Relaxed structures from a DFT study of interstitial H in amorphous In-Ga-Zn oxide (In:Ga:Zn = 1:3:6)

They can include metastable forms and reference structures, such as a clean host or a free molecule. Learned potentials proposed many of the starting structures, and made any amorphous part.

A periodic cell (Ga21In7O84Zn42), relaxed in r2SCAN:
154
Lattice="12.4726 0 0 0 12.4726 0 0 0 12.4726" pbc="T T T"
Zn 1.935 2.065 0.119
O 2.808 5.851 0.112
O 5.662 11.507 0.157
O 6.003 6.119 0.297
Ga 10.35 6.242 0.256
Ga 2.499 9.319 0.347
Zn 9.609 11.887 0.315
O 8.128 0.73 0.493
Zn 12.13 8.837 0.605
Ga 8.811 9.093 0.566
O 11.763 10.819 0.703
O 3.585 1.034 0.799
O 10.947 2.689 0.86
O 7.625 3.678 1.397
Zn 11.984 0.908 1.516
O 1.662 3.4 1.578
O 4.949 3.78 1.55
Zn 3.159 4.728 1.61
Zn 6.446 7.556 1.641
Zn 6.89 12.187 1.574
In 9.057 2.226 1.722
In 12.118 4.394 1.742
O 9.259 10.448 1.821
O 10.273 5.498 1.901
Zn 2.292 11.647 1.89
Ga 4.495 2.032 2.046
O 8.331 7.912 1.985
O 1.883 9.603 2.05
O 10.248 0.473 2.258
O 11.407 8.684 2.387
Ga 11.051 10.507 2.394
O 1.05 0.464 2.55
O 6.047 1.224 2.569
Ga 6.472 4.353 2.642
O 0.615 6.215 2.733
O 5.059 8.389 2.705
O 6.729 10.755 2.771
Zn 9.011 6.404 3.027
Zn 8.179 9.614 3.271
Ga 5.134 10.128 3.339
O 3.726 11.299 3.271
O 3.651 5.316 3.449
In 1.294 2.266 3.518
O 7.232 5.758 3.546
Ga 11.947 7.413 3.537
O 3.478 2.048 3.617
O 12.024 3.451 3.575
Zn 2.114 8.841 3.697
Zn 4.557 7.031 3.937
O 8.503 1.922 3.965
Zn 1.961 6.007 4.097
O 11.258 11.11 4.067
Ga 6.668 1.83 4.215
In 9.834 0.151 4.314
O 5.994 3.567 4.309
O 10.565 6.524 4.419
Zn 3.9 0.287 4.498
Zn 4.032 3.719 4.561
O 0.448 8.443 4.788
O 8.186 8.495 4.755
Zn 11.608 4.848 4.858
O 2.921 7.652 4.916
O 5.553 10.076 5.223
O 8.415 11.448 5.309
O 5.667 0.847 5.396
Zn 12.051 10.041 5.43
O 1.165 2 5.533
O 5.747 7.132 5.486
O 0.84 5.568 5.636
In 6.997 5.379 5.737
Zn 9.669 7.646 5.708
Zn 9.334 2.659 5.768
Ga 6.689 8.685 5.804
Zn 6.655 11.7 5.873
O 10.449 1.099 6.042
O 3.353 3.811 6.296
O 10.799 3.934 6.327
O 3.244 12.144 6.313
Zn 1.372 0.347 6.421
Zn 1.299 7.536 6.449
O 10.564 9.188 6.441
O 8.033 3.79 6.524
Zn 12.156 2.643 6.642
Zn 4.203 10.455 6.701
Zn 9.006 10.379 6.77
O 0.33 11.208 6.782
Ga 1.872 4.684 6.903
O 8.585 6.531 6.918
Zn 4.331 6.912 6.88
Zn 4.611 0.795 7.215
O 5.655 5.449 7.421
O 7.545 9.172 7.386
Zn 11.19 12.421 7.448
Zn 9.455 4.801 7.484
O 2.587 6.324 7.541
O 4.38 8.768 7.517
Zn 4.718 3.831 7.649
O 5.663 11.619 7.617
O 0.084 1.216 7.874
O 0.463 8.597 7.925
O 0.933 3.853 8.223
Ga 11.186 9.3 8.216
O 10.136 11.05 8.323
O 4.877 2.127 8.445
Ga 8.248 7.723 8.354
Zn 1.206 10.573 8.388
O 9.906 8.209 9.029
O 10.125 4.88 9.243
Ga 4.258 8.78 9.33
Zn 5.906 5.609 9.394
Zn 2.84 5.792 9.45
Ga 5.982 11.623 9.413
In 1.08 1.912 9.513
Zn 12.069 4.708 9.482
O 7.121 7.126 9.607
O 2.582 9.616 9.582
O 4.218 4.443 9.659
O 1.275 12.132 9.686
Zn 0.999 8.296 9.855
O 7.504 12.455 9.933
O 4.251 7.092 10.028
Zn 9.257 11.656 9.992
Ga 4.387 2.663 10.143
O 1.03 6.259 10.079
O 12.02 9.781 10.099
O 5.569 9.909 10.078
O 4.454 12.412 10.231
O 12.117 3.044 10.484
O 7.013 4.345 10.479
Ga 8.874 4.378 10.503
Zn 2.881 11.371 10.488
Zn 10.279 9.019 10.71
O 2.706 2.228 10.769
O 10.579 0.203 11.13
O 9.201 2.659 11.092
Zn 7.626 1.503 11.165
In 0.044 11.605 11.35
O 5.649 2.114 11.486
Ga 10.981 2.063 11.511
Zn 7.357 6.873 11.479
O 9.121 10.33 11.551
O 8.955 5.789 11.704
Ga 1.186 6.307 11.94
Ga 5.676 9.812 11.934
Ga 4.782 0.5 11.963
Zn 4.37 6.829 11.977
O 1.164 8.207 12.06
O 0.324 1.067 12.197
Zn 6.406 4.091 12.328
O 2.154 11.066 12.291
O 12.077 5.556 12.407
O 10.369 8.079 12.409
O 7.046 8.697 12.397
O 4.174 8.797 12.357

A periodic cell (Ga21HIn7O84Zn42, charge +1), relaxed in r2SCAN:
155
Lattice="12.4726 0 0 0 12.4726 0 0 0 12.4726" pbc="T T T"
Zn 1.954 2.126 0.073
O 5.992 6.07 0.144
O 5.658 11.592 0.093
O 2.784 5.949 0.217
Ga 10.258 6.215 0.237
Ga 2.483 9.33 0.364
Zn 9.62 11.908 0.371
O 8.131 0.763 0.508
Zn 12.054 8.804 0.565
Ga 8.757 9.114 0.6
O 11.739 10.792 0.713
O 3.605 1.136 0.764
O 10.961 2.704 0.874
O 7.601 3.698 1.397
Zn 6.384 7.588 1.536
Zn 6.861 12.203 1.55
Zn 12.003 0.943 1.553
O 1.653 3.424 1.576
O 4.941 3.825 1.621
In 9.067 2.264 1.72
In 12.094 4.415 1.74
Zn 3.13 4.762 1.667
O 10.21 5.491 1.894
O 9.254 10.43 1.884
Zn 2.238 11.626 1.945
O 8.255 7.892 1.955
Ga 4.479 2.064 2.075
O 1.881 9.597 2.079
O 10.248 0.484 2.246
O 11.412 8.639 2.382
Ga 11.062 10.458 2.411
O 1.048 0.482 2.613
O 6.042 1.244 2.562
Ga 6.494 4.342 2.694
O 5.067 8.338 2.729
O 6.668 10.71 2.673
O 0.603 6.17 2.806
Zn 8.985 6.454 3.034
Zn 8.138 9.68 3.348
Ga 5.102 10.101 3.334
O 3.705 11.295 3.31
In 1.299 2.306 3.539
O 3.651 5.26 3.528
O 11.994 3.433 3.558
O 7.232 5.744 3.63
Ga 11.943 7.402 3.564
O 3.484 2.07 3.652
Zn 2.104 8.839 3.73
Zn 4.637 6.935 3.922
O 8.53 1.944 3.988
O 11.287 11.086 4.072
Ga 6.697 1.819 4.195
Zn 1.97 5.993 4.154
In 9.829 0.109 4.281
O 6.04 3.559 4.368
O 10.555 6.519 4.445
Zn 3.911 0.307 4.505
Zn 4.054 3.674 4.685
O 8.094 8.397 4.716
Zn 11.623 4.832 4.829
O 0.451 8.402 4.844
O 2.985 7.63 4.865
O 5.532 10.072 5.218
O 8.382 11.314 5.166
O 5.712 0.856 5.389
Zn 12.062 10.038 5.468
O 1.219 2.148 5.582
In 6.968 5.32 5.747
O 0.854 5.515 5.705
O 5.66 7.066 5.664
Zn 9.613 7.661 5.693
Zn 9.354 2.591 5.814
Ga 6.628 8.651 5.803
Zn 6.671 11.689 5.861
O 10.338 0.976 6.068
O 10.761 3.91 6.281
Zn 1.361 0.443 6.432
O 10.537 9.182 6.448
O 3.274 12.36 6.364
O 3.587 3.894 6.466
Zn 3.935 7.299 6.625
Zn 1.003 7.399 6.563
O 8.026 3.675 6.72
Zn 4.208 10.67 6.714
Zn 12.244 2.801 6.754
Zn 8.989 10.402 6.753
O 0.377 11.237 6.781
Ga 2.019 4.644 6.931
O 8.537 6.474 6.904
H 4.791 4.553 7.13
Zn 4.69 1.033 7.196
O 7.53 9.166 7.348
O 5.685 4.96 7.432
Zn 9.578 4.878 7.475
O 4.269 8.973 7.498
Zn 11.197 12.419 7.465
O 2.546 6.367 7.57
O 5.7 11.751 7.601
O 0.052 1.254 7.867
O 0.372 8.574 7.981
Zn 6.759 3.33 8.167
O 0.976 3.849 8.213
Ga 8.201 7.723 8.328
Ga 11.118 9.312 8.253
O 10.097 11.057 8.322
Zn 1.199 10.607 8.403
O 5.249 2.198 8.534
O 9.825 8.22 9.051
O 10.275 4.926 9.218
Zn 5.779 5.665 9.341
Ga 4.199 8.898 9.312
Ga 5.971 11.732 9.406
In 1.09 1.903 9.516
Zn 2.876 5.833 9.457
O 7.032 7.11 9.536
Zn 12.189 4.756 9.55
O 2.516 9.692 9.618
O 1.248 12.168 9.715
O 7.518 0.06 9.926
O 7.208 4.18 9.878
Zn 0.959 8.334 9.904
O 4.208 7.216 9.985
Zn 9.254 11.693 10.025
Ga 4.42 2.809 10.066
O 4.279 4.624 10.052
O 1.056 6.264 10.114
O 11.955 9.799 10.126
O 5.531 10.004 10.052
O 4.44 0.04 10.219
Ga 8.971 4.367 10.394
O 12.179 3.064 10.519
Zn 2.875 11.453 10.536
O 2.762 2.266 10.696
Zn 10.206 9.053 10.731
O 9.264 2.688 11.096
O 10.59 0.217 11.158
Zn 7.677 1.552 11.184
Zn 7.348 6.918 11.404
In 0.037 11.611 11.386
Ga 11.029 2.073 11.531
O 5.7 2.271 11.493
O 8.88 5.74 11.638
O 9.083 10.374 11.603
Ga 4.807 0.63 11.93
Zn 4.325 6.834 11.909
Ga 5.643 9.875 11.909
Ga 1.171 6.33 11.979
O 1.136 8.236 12.06
O 0.346 1.082 12.229
O 7.004 8.714 12.346
O 2.137 11.086 12.326
Zn 6.223 4.061 12.4
O 12.036 5.604 12.422
O 10.282 8.06 12.403
O 4.171 8.827 12.374

A periodic cell (Ga21HIn7O84Zn42, charge +1), relaxed in HSE06:
155
Lattice="12.4726 0 0 0 12.4726 0 0 0 12.4726" pbc="T T T"
Zn 1.953 2.125 0.065
O 5.996 6.072 0.137
O 5.66 11.594 0.088
O 2.787 5.947 0.215
Ga 10.275 6.205 0.219
Ga 2.487 9.332 0.362
Zn 9.609 11.898 0.36
O 8.131 0.759 0.514
Zn 12.063 8.812 0.58
Ga 8.769 9.103 0.572
O 11.741 10.797 0.721
O 3.62 1.163 0.752
O 10.945 2.699 0.885
O 7.605 3.679 1.419
Zn 6.377 7.595 1.509
Zn 11.991 0.935 1.566
O 1.65 3.423 1.577
O 4.949 3.83 1.642
Zn 6.845 12.207 1.555
In 9.064 2.243 1.726
In 12.094 4.414 1.741
Zn 3.123 4.764 1.672
O 10.22 5.491 1.875
O 8.253 7.892 1.943
O 9.248 10.417 1.855
Zn 2.221 11.609 1.964
Ga 4.476 2.071 2.079
O 1.893 9.589 2.077
O 10.236 0.475 2.267
O 11.413 8.651 2.389
Ga 11.04 10.463 2.408
O 1.044 0.483 2.621
O 6.031 1.248 2.567
Ga 6.508 4.324 2.717
O 5.095 8.345 2.743
O 6.668 10.729 2.702
O 0.594 6.176 2.815
Zn 8.99 6.438 3.015
Zn 8.112 9.616 3.282
Ga 5.106 10.105 3.347
O 3.702 11.283 3.325
In 1.297 2.303 3.532
O 12.015 3.446 3.55
O 3.642 5.273 3.526
O 3.476 2.074 3.645
Ga 11.941 7.41 3.563
O 7.26 5.714 3.652
Zn 2.088 8.856 3.743
Zn 4.63 6.947 3.929
O 8.518 1.934 3.985
O 11.262 11.078 4.07
Ga 6.69 1.814 4.197
Zn 1.965 6.007 4.161
In 9.824 0.105 4.297
O 6.036 3.55 4.372
O 10.555 6.528 4.433
Zn 3.903 0.311 4.507
Zn 4.05 3.683 4.675
O 8.093 8.42 4.72
Zn 11.631 4.842 4.824
O 0.447 8.409 4.845
O 2.985 7.641 4.862
O 5.535 10.069 5.228
O 8.391 11.371 5.233
O 5.704 0.857 5.387
Zn 12.046 10.042 5.472
O 1.214 2.13 5.561
O 0.853 5.526 5.711
O 5.668 7.066 5.665
Zn 9.602 7.659 5.683
Zn 9.364 2.603 5.787
In 6.978 5.326 5.756
Ga 6.631 8.65 5.803
Zn 6.659 11.695 5.865
O 10.376 1.002 6.046
O 10.769 3.913 6.268
Zn 1.362 0.434 6.433
O 10.53 9.174 6.449
O 3.271 12.357 6.365
O 3.575 3.918 6.451
Zn 3.931 7.313 6.622
Zn 0.992 7.401 6.572
Zn 12.246 2.781 6.736
O 8.028 3.677 6.699
Zn 4.216 10.671 6.717
Zn 8.985 10.389 6.765
O 0.366 11.232 6.792
Ga 2.014 4.655 6.933
O 8.54 6.473 6.905
H 4.793 4.551 7.11
Zn 4.689 1.023 7.198
O 5.685 4.949 7.411
O 7.527 9.15 7.351
Zn 11.201 12.427 7.45
Zn 9.583 4.867 7.465
O 4.248 8.977 7.508
O 2.541 6.372 7.569
O 5.695 11.753 7.614
O 0.072 1.25 7.87
O 0.353 8.57 7.989
Zn 6.76 3.314 8.144
O 0.978 3.849 8.206
Ga 11.108 9.308 8.244
Ga 8.203 7.716 8.33
O 10.111 11.056 8.322
Zn 1.149 10.621 8.446
O 5.239 2.2 8.531
O 9.821 8.226 9.049
O 10.282 4.918 9.208
Zn 5.8 5.638 9.325
Ga 4.186 8.905 9.317
Ga 5.965 11.734 9.414
In 1.086 1.911 9.512
Zn 12.195 4.744 9.545
Zn 2.885 5.842 9.453
O 7.036 7.097 9.532
O 2.51 9.699 9.625
O 1.234 12.184 9.743
O 7.236 4.174 9.834
O 7.516 0.052 9.928
Zn 0.962 8.333 9.906
O 4.289 4.626 10.047
O 4.2 7.229 9.988
Zn 9.259 11.691 10.02
Ga 4.42 2.815 10.061
O 1.062 6.265 10.123
O 11.973 9.815 10.126
O 5.518 10.01 10.057
O 4.439 0.038 10.233
Ga 8.981 4.36 10.38
O 12.178 3.051 10.521
Zn 2.864 11.459 10.542
O 2.757 2.276 10.676
Zn 10.238 9.05 10.727
O 9.271 2.687 11.089
O 10.59 0.218 11.169
Zn 7.687 1.548 11.182
Zn 7.356 6.903 11.397
In 0.034 11.625 11.404
Ga 11.029 2.072 11.542
O 5.702 2.279 11.489
O 8.898 5.733 11.624
O 9.097 10.36 11.584
Ga 4.817 0.638 11.93
Zn 4.323 6.834 11.902
Ga 5.644 9.877 11.907
Ga 1.179 6.332 11.98
O 1.141 8.232 12.073
O 0.336 1.085 12.247
O 7.012 8.719 12.334
O 2.135 11.084 12.334
Zn 6.209 4.053 12.438
O 12.053 5.598 12.431
O 10.295 8.05 12.398
O 4.179 8.832 12.388

A periodic cell (Ga21In7O84Zn42), relaxed in HSE06:
154
Lattice="12.4726 0 0 0 12.4726 0 0 0 12.4726" pbc="T T T"
Zn 1.93 2.059 0.097
O 2.808 5.867 0.132
O 5.665 11.505 0.145
O 6.003 6.131 0.273
Ga 10.367 6.243 0.256
Ga 2.504 9.335 0.334
Zn 9.606 11.872 0.298
O 8.135 0.721 0.491
Ga 8.818 9.083 0.548
Zn 12.135 8.864 0.615
O 11.749 10.843 0.708
O 3.6 1.055 0.786
O 10.935 2.688 0.873
O 7.633 3.666 1.42
Zn 11.967 0.89 1.531
O 1.665 3.402 1.567
O 4.965 3.793 1.571
Zn 3.164 4.735 1.62
Zn 6.429 7.573 1.599
Zn 6.88 12.183 1.569
In 9.054 2.209 1.71
In 12.117 4.396 1.748
O 9.252 10.435 1.803
O 10.282 5.5 1.895
Zn 2.282 11.635 1.899
Ga 4.503 2.043 2.036
O 8.321 7.899 1.966
O 1.893 9.608 2.036
O 10.229 0.477 2.284
O 11.415 8.699 2.393
Ga 11.031 10.51 2.394
O 1.048 0.46 2.547
O 6.046 1.225 2.558
Ga 6.49 4.331 2.674
O 5.084 8.388 2.723
O 0.604 6.216 2.759
O 6.73 10.768 2.792
Zn 9.01 6.393 3.017
Zn 8.155 9.575 3.229
Ga 5.14 10.127 3.346
O 3.729 11.285 3.278
In 1.317 2.265 3.472
O 3.64 5.317 3.465
Ga 11.945 7.428 3.542
O 3.484 2.047 3.602
O 12.062 3.46 3.574
O 7.27 5.707 3.595
Zn 2.092 8.859 3.694
O 8.486 1.907 3.977
Zn 4.549 7.038 3.955
Zn 1.954 6.016 4.119
O 11.23 11.107 4.067
Ga 6.652 1.812 4.208
In 9.819 0.142 4.322
O 5.987 3.543 4.319
O 10.566 6.54 4.413
Zn 3.89 0.283 4.496
Zn 4.028 3.717 4.561
Zn 11.616 4.869 4.849
O 0.443 8.457 4.791
O 8.188 8.515 4.754
O 2.911 7.665 4.899
O 5.56 10.066 5.228
O 5.662 0.831 5.386
Zn 12.036 10.051 5.439
O 8.426 11.495 5.372
O 1.165 1.944 5.464
O 5.757 7.123 5.497
Zn 9.287 2.67 5.734
O 0.831 5.567 5.662
Zn 9.658 7.648 5.703
In 7.006 5.377 5.767
Ga 6.695 8.675 5.8
Zn 6.647 11.69 5.871
O 10.46 1.111 6.027
O 3.321 3.799 6.288
O 10.789 3.913 6.28
O 3.255 12.142 6.317
Zn 1.398 0.338 6.433
Zn 12.049 2.489 6.415
O 10.557 9.186 6.445
Zn 1.305 7.54 6.456
O 8.021 3.788 6.555
Zn 4.22 10.454 6.705
Zn 9.003 10.37 6.79
O 0.319 11.217 6.793
Ga 1.86 4.683 6.919
O 8.597 6.522 6.921
Zn 4.349 6.914 6.91
Zn 4.637 0.789 7.211
O 5.649 5.43 7.418
O 7.548 9.151 7.383
Zn 9.479 4.782 7.478
O 2.594 6.329 7.528
O 4.364 8.772 7.529
Zn 11.216 12.428 7.47
O 5.672 11.616 7.626
Zn 4.672 3.832 7.651
O 0.107 1.264 7.833
O 0.451 8.605 7.926
Ga 11.18 9.294 8.211
O 10.149 11.055 8.325
O 4.849 2.127 8.442
O 1.082 3.935 8.373
Ga 8.253 7.711 8.354
Zn 1.163 10.583 8.423
O 9.902 8.216 9.03
O 10.138 4.869 9.241
Ga 4.236 8.783 9.337
Zn 5.918 5.577 9.388
Zn 2.814 5.761 9.437
Ga 5.979 11.618 9.42
In 1.085 1.976 9.467
Zn 12.083 4.714 9.509
O 7.124 7.106 9.596
O 2.575 9.636 9.586
O 4.228 4.438 9.672
O 1.243 12.167 9.687
Zn 1.003 8.304 9.857
O 7.502 12.448 9.931
O 4.218 7.096 10.02
Zn 9.257 11.655 9.989
Ga 4.382 2.657 10.142
O 1.029 6.294 10.107
O 12.031 9.798 10.097
O 5.559 9.906 10.075
O 4.456 12.404 10.237
O 12.111 3.029 10.485
O 7.039 4.345 10.498
Ga 8.896 4.372 10.507
Zn 2.854 11.403 10.474
Zn 10.306 9.017 10.711
O 2.701 2.211 10.75
O 10.579 0.202 11.131
O 9.213 2.656 11.096
Zn 7.632 1.504 11.156
In 0.041 11.629 11.354
O 5.649 2.11 11.476
Ga 10.991 2.056 11.524
Zn 7.371 6.859 11.464
O 9.13 10.318 11.537
O 8.984 5.792 11.695
Ga 5.677 9.812 11.924
Ga 4.788 0.502 11.958
Ga 1.194 6.329 11.957
Zn 4.358 6.832 11.957
O 1.165 8.222 12.08
O 0.302 1.07 12.221
Zn 6.421 4.108 12.345
O 2.148 11.076 12.283
O 12.096 5.562 12.429
O 10.381 8.079 12.412
O 7.054 8.704 12.38
O 4.18 8.806 12.366

A periodic cell (Ga21In7O84Zn42), relaxed in r2SCAN:
154
Lattice="12.4726 0 0 0 12.4726 0 0 0 12.4726" pbc="T T T"
Zn 1.925 2.09 0.064
O 5.975 6.069 0.145
O 5.629 11.547 0.109
O 2.77 5.959 0.245
Ga 10.284 6.192 0.184
Ga 2.483 9.301 0.337
Zn 9.596 11.867 0.309
O 8.125 0.724 0.483
Ga 8.751 9.075 0.536
Zn 12.054 8.813 0.561
O 11.705 10.798 0.693
O 3.576 1.094 0.779
O 10.929 2.674 0.853
O 7.588 3.684 1.374
Zn 11.951 0.897 1.537
O 1.647 3.418 1.548
Zn 6.32 7.59 1.525
Zn 6.856 12.176 1.538
O 4.931 3.818 1.603
In 9.035 2.235 1.7
In 12.081 4.389 1.716
Zn 3.137 4.755 1.676
O 10.222 5.483 1.846
O 9.226 10.407 1.81
O 8.23 7.866 1.932
Zn 2.255 11.621 1.895
O 1.879 9.581 2.05
Ga 4.468 2.054 2.057
O 10.204 0.477 2.279
O 11.381 8.642 2.362
Ga 11.014 10.462 2.395
O 6.035 1.232 2.533
O 1.02 0.437 2.554
Ga 6.492 4.343 2.681
O 5.032 8.351 2.749
O 6.672 10.705 2.685
O 0.577 6.154 2.792
Zn 8.997 6.406 2.993
Zn 8.1 9.561 3.218
Ga 5.094 10.123 3.349
O 3.703 11.314 3.264
In 1.295 2.27 3.458
O 11.982 3.411 3.529
Ga 11.92 7.395 3.542
O 3.458 2.052 3.614
O 3.655 5.25 3.562
O 7.3 5.695 3.636
Zn 2.054 8.779 3.683
O 8.469 1.931 4.005
Zn 4.514 7.015 4.007
Zn 1.928 5.918 4.149
O 11.2 11.06 4.075
Ga 6.63 1.811 4.185
In 9.786 0.117 4.317
O 6.012 3.565 4.339
O 10.543 6.495 4.416
Zn 3.856 0.282 4.509
Zn 4.058 3.674 4.692
O 8.135 8.512 4.747
Zn 11.643 4.817 4.829
O 0.405 8.392 4.814
O 2.844 7.594 4.907
O 5.518 10.137 5.222
O 8.337 11.494 5.349
O 5.607 0.934 5.405
O 1.042 1.953 5.449
Zn 12.042 10.013 5.447
O 5.724 7.143 5.552
O 0.916 5.292 5.694
Zn 9.627 7.656 5.665
Zn 9.175 2.613 5.795
In 6.962 5.378 5.766
Ga 6.631 8.741 5.796
Zn 6.607 11.821 5.985
O 10.373 1.069 6.07
O 10.655 3.892 6.202
Zn 1.341 0.369 6.439
Zn 11.92 2.458 6.365
O 3.424 3.277 6.407
O 10.524 9.182 6.438
O 3.228 12.345 6.364
Zn 1.384 7.425 6.481
O 7.924 3.705 6.764
Zn 8.973 10.392 6.772
Zn 4.208 10.621 6.763
O 0.3 11.209 6.8
Ga 2.063 4.405 6.907
O 8.584 6.489 6.896
Zn 4.335 1.483 7.005
Zn 4.402 6.857 6.995
O 5.671 5.278 7.448
O 7.525 9.158 7.373
Zn 9.559 4.861 7.467
O 2.683 6.143 7.464
O 4.275 8.825 7.451
Zn 11.188 12.41 7.526
O 5.614 11.716 7.614
O 0.027 1.305 7.833
O 0.462 8.522 7.899
Zn 6.525 3.516 8.136
Ga 11.182 9.245 8.199
Ga 8.219 7.711 8.327
O 10.104 11.034 8.328
Zn 1.183 10.571 8.391
O 5.186 2.205 8.55
O 1.322 3.921 8.515
O 9.877 8.176 9.014
O 10.276 4.876 9.204
Ga 4.2 8.857 9.268
Zn 2.798 5.584 9.394
Zn 5.749 5.723 9.386
Ga 5.915 11.754 9.377
In 1.104 1.935 9.471
Zn 12.202 4.723 9.549
O 7.059 7.156 9.574
O 2.53 9.681 9.581
O 1.229 12.172 9.676
Zn 1.007 8.283 9.839
O 7.482 0.027 9.927
O 7.152 4.193 9.932
O 4.148 7.152 9.91
O 5.492 9.997 10.032
Zn 9.212 11.66 9.986
Ga 4.405 2.782 10.112
O 1.057 6.271 10.104
O 12.001 9.762 10.056
O 4.413 0.034 10.241
O 4.301 4.604 10.196
Ga 8.943 4.335 10.366
O 12.146 3.027 10.499
Zn 2.857 11.441 10.493
O 2.751 2.218 10.73
Zn 10.249 9.033 10.681
O 10.569 0.183 11.122
O 9.234 2.655 11.07
Zn 7.641 1.531 11.159
Zn 7.356 6.888 11.425
In 0.033 11.602 11.353
Ga 11.002 2.04 11.507
O 5.692 2.22 11.522
O 9.085 10.322 11.538
O 8.891 5.711 11.616
Zn 4.299 6.758 11.828
Ga 5.616 9.848 11.876
Ga 4.783 0.588 11.951
Ga 1.175 6.33 11.964
O 1.118 8.229 12.049
O 0.31 1.056 12.224
Zn 6.217 4.057 12.348
O 6.983 8.704 12.346
O 4.16 8.773 12.338
O 2.124 11.057 12.289
O 12.049 5.565 12.386
O 10.291 8.039 12.366

A periodic cell (Ga21HIn7O84Zn42, charge -1), relaxed in r2SCAN:
155
Lattice="12.4726 0 0 0 12.4726 0 0 0 12.4726" pbc="T T T"
Zn 6.26 4.165 0.006
Zn 1.931 2.035 0.091
O 2.744 5.908 0.091
O 5.931 6.187 0.146
O 5.659 11.464 0.127
Ga 10.332 6.262 0.287
Ga 2.482 9.336 0.324
Zn 9.605 11.895 0.318
O 8.12 0.737 0.492
Zn 12.108 8.885 0.613
Ga 8.783 9.087 0.611
O 11.716 10.86 0.697
O 3.527 0.871 0.797
O 10.926 2.716 0.87
O 4.707 3.635 1.135
Zn 11.969 0.919 1.537
O 1.591 3.381 1.52
O 7.571 3.727 1.532
Zn 3.135 4.694 1.507
Zn 6.868 12.179 1.541
Zn 6.384 7.51 1.576
In 9.024 2.259 1.702
In 12.111 4.425 1.75
Ga 4.48 2.032 1.92
O 10.312 5.563 1.944
O 9.249 10.435 1.857
Zn 2.33 11.688 1.857
O 8.277 7.867 2.02
O 1.916 9.627 2.035
O 10.222 0.494 2.259
O 11.435 8.731 2.412
Ga 11.048 10.545 2.406
O 6.008 1.213 2.514
O 1.042 0.456 2.553
H 6.019 5.92 2.664
O 0.667 6.268 2.696
O 5.024 8.396 2.67
O 6.73 10.78 2.788
Ga 6.937 4.646 2.974
Zn 9.189 6.579 3.168
Zn 8.173 9.641 3.32
Ga 5.143 10.107 3.327
O 3.704 11.244 3.316
In 1.336 2.293 3.45
O 3.574 5.242 3.362
O 3.508 2.047 3.547
O 12.063 3.49 3.597
Ga 12.105 7.513 3.552
Zn 2.302 8.883 3.683
Zn 4.628 6.894 3.821
O 8.467 1.917 3.99
Ga 6.615 1.869 4.131
Zn 1.973 5.987 4.093
O 11.253 11.145 4.08
O 8.187 5.26 4.167
In 9.807 0.17 4.308
O 6.032 3.627 4.314
Zn 3.902 0.303 4.454
Zn 4.071 3.731 4.489
O 10.763 6.665 4.49
O 0.609 8.547 4.796
O 8.248 8.452 4.753
Zn 11.582 4.903 4.852
O 3.038 7.59 4.857
O 5.6 10.02 5.201
O 5.674 0.848 5.344
O 8.429 11.406 5.278
O 5.848 7.008 5.396
Zn 12.071 10.067 5.425
O 1.194 1.983 5.459
O 0.836 5.576 5.639
Zn 9.216 2.706 5.756
Zn 9.713 7.622 5.781
Ga 6.713 8.603 5.772
Zn 6.657 11.689 5.792
O 10.436 1.13 6.026
In 7.134 5.304 5.998
O 3.362 3.838 6.234
Zn 12.024 2.493 6.336
O 10.77 3.924 6.283
O 3.272 12.14 6.289
Zn 1.421 0.368 6.412
Zn 1.315 7.543 6.449
O 10.591 9.213 6.452
Zn 4.238 10.451 6.659
Zn 4.332 6.902 6.756
Zn 9.004 10.364 6.767
O 0.33 11.259 6.766
O 8.033 3.654 6.879
Ga 1.873 4.676 6.883
O 8.708 6.487 7.024
Zn 4.662 0.792 7.181
O 4.418 8.75 7.444
O 7.566 9.114 7.356
O 5.628 5.468 7.479
O 2.597 6.347 7.487
Zn 11.217 12.453 7.468
Zn 4.667 3.846 7.65
Zn 9.552 4.699 7.615
O 5.702 11.611 7.57
O 0.097 1.308 7.793
O 0.457 8.629 7.911
Ga 11.185 9.339 8.236
Zn 1.223 10.582 8.334
O 10.129 11.088 8.31
O 4.796 2.129 8.422
O 1.163 3.984 8.415
Ga 8.273 7.71 8.387
O 9.903 8.26 9.063
Ga 4.259 8.749 9.258
In 1.109 1.976 9.437
O 10.15 4.897 9.377
Zn 2.766 5.726 9.39
Ga 5.989 11.581 9.376
Zn 5.87 5.576 9.464
O 2.59 9.613 9.503
Zn 12.106 4.746 9.584
O 7.114 7.096 9.595
O 1.234 12.155 9.629
O 4.194 4.423 9.684
Zn 0.997 8.326 9.836
O 4.19 7.069 9.948
O 7.493 12.435 9.917
O 5.601 9.848 10.019
Zn 9.246 11.664 9.996
O 0.991 6.316 10.075
O 12.002 9.801 10.097
Ga 4.391 2.647 10.156
O 4.438 12.319 10.177
Zn 2.831 11.359 10.426
O 12.117 3.017 10.464
O 6.971 4.317 10.593
Ga 8.833 4.369 10.583
Zn 10.273 9.054 10.75
O 2.714 2.148 10.761
O 10.566 0.207 11.113
O 9.188 2.645 11.135
Zn 7.587 1.507 11.153
In 0.033 11.631 11.328
O 5.633 1.98 11.425
Ga 10.988 2.062 11.52
Zn 7.353 6.885 11.46
O 9.097 10.345 11.582
O 8.924 5.794 11.769
Ga 4.725 0.42 11.915
Ga 1.131 6.358 11.936
Zn 4.285 6.839 11.888
Ga 5.67 9.784 11.882
O 1.118 8.252 12.049
O 0.283 1.069 12.216
O 2.094 11.059 12.223
O 4.138 8.813 12.28
O 12.04 5.556 12.374
O 10.346 8.101 12.444
O 7.045 8.704 12.406
